Relaxed point defects in GaInO3 (C2/m)

Each is one defect in a periodic cell, named by the atoms that it adds and removes. Nearby atoms may have rearranged, and its site needn't be the most stable one. Unless it was free, the lattice is the bulk crystal's, which may come from another functional.

One O vacancy (Ga20In20O59), relaxed in r2SCAN:
99
Lattice="5.2337 -8.0656 5.9076 5.2337 8.0656 5.9076 7.9524 0 23.5872" pbc="T T T"
O 1.505 0 3.348
O 3.285 -1.611 5.364
O 3.285 1.611 5.364
Ga 3.799 -1.614 7.117
Ga 3.799 1.614 7.117
O 4.705 -3.226 7.388
O 4.702 0 7.389
O 4.705 3.226 7.388
In 6.831 -3.239 7.756
In 6.834 0 7.75
In 6.831 3.239 7.756
O 6.735 -4.881 9.235
O 6.735 4.881 9.235
O 6.748 -1.619 9.265
O 6.748 1.619 9.265
O 4.515 0 10.31
Ga 5.424 -1.615 10.577
Ga 5.424 1.615 10.577
O 8.519 -3.229 11.273
O 8.496 0 11.277
O 8.519 3.229 11.273
O 5.929 -1.614 12.33
O 5.929 1.614 12.33
Ga 9.036 -3.227 13.024
Ga 9.01 0 13.025
Ga 9.036 3.227 13.024
O 9.935 -1.604 13.29
O 9.935 1.604 13.29
In 5.584 0 13.642
O 7.707 -6.45 14.343
O 7.712 -3.226 14.342
O 7.7 0 14.349
O 7.712 3.226 14.342
O 7.707 6.45 14.343
In 7.62 -4.841 15.86
In 7.609 -1.614 15.866
In 7.609 1.614 15.866
In 7.62 4.841 15.86
O 9.752 -4.834 16.217
O 9.735 -1.607 16.217
O 9.735 1.607 16.217
O 9.752 4.834 16.217
Ga 10.657 -3.212 16.478
Ga 10.643 0 16.493
Ga 10.657 3.212 16.478
O 7.264 -3.232 17.168
O 7.264 0 17.176
O 7.264 3.232 17.168
O 11.155 -3.207 18.237
O 11.155 3.207 18.237
O 11.143 0 18.255
Ga 7.779 -3.229 18.917
Ga 7.78 0 18.928
Ga 7.779 3.229 18.917
O 8.691 -4.838 19.188
O 8.674 -1.617 19.204
O 8.674 1.617 19.204
O 8.691 4.838 19.188
In 10.823 -4.832 19.537
In 10.823 4.832 19.537
In 10.796 -1.604 19.578
In 10.796 1.604 19.578
O 10.717 -6.447 21.063
O 10.719 -3.232 21.064
O 10.711 0 21.134
O 10.719 3.232 21.064
O 10.717 6.447 21.063
In 12.855 0 21.758
O 8.501 -1.588 22.149
O 8.501 1.588 22.149
Ga 9.377 -3.224 22.362
Ga 9.377 3.224 22.362
Ga 9.463 0 22.595
O 12.487 -1.606 23.081
O 12.487 1.606 23.081
O 9.905 -3.217 24.114
O 9.905 3.217 24.114
Ga 13.036 -1.615 24.822
Ga 13.036 1.615 24.822
O 13.931 0 25.093
In 9.56 -1.549 25.342
In 9.56 1.549 25.342
O 11.684 -4.835 26.136
O 11.67 -1.59 26.099
O 11.67 1.59 26.099
O 11.684 4.835 26.136
In 11.57 -3.22 27.636
In 11.589 0 27.645
In 11.57 3.22 27.636
O 13.704 -3.227 28.003
O 13.717 0 28.004
O 13.704 3.227 28.003
Ga 14.618 -1.617 28.279
Ga 14.618 1.617 28.279
O 15.127 -1.621 30.031
O 15.127 1.621 30.031
O 16.911 0 32.044
In 16.843 -1.609 33.56
In 16.843 1.609 33.56
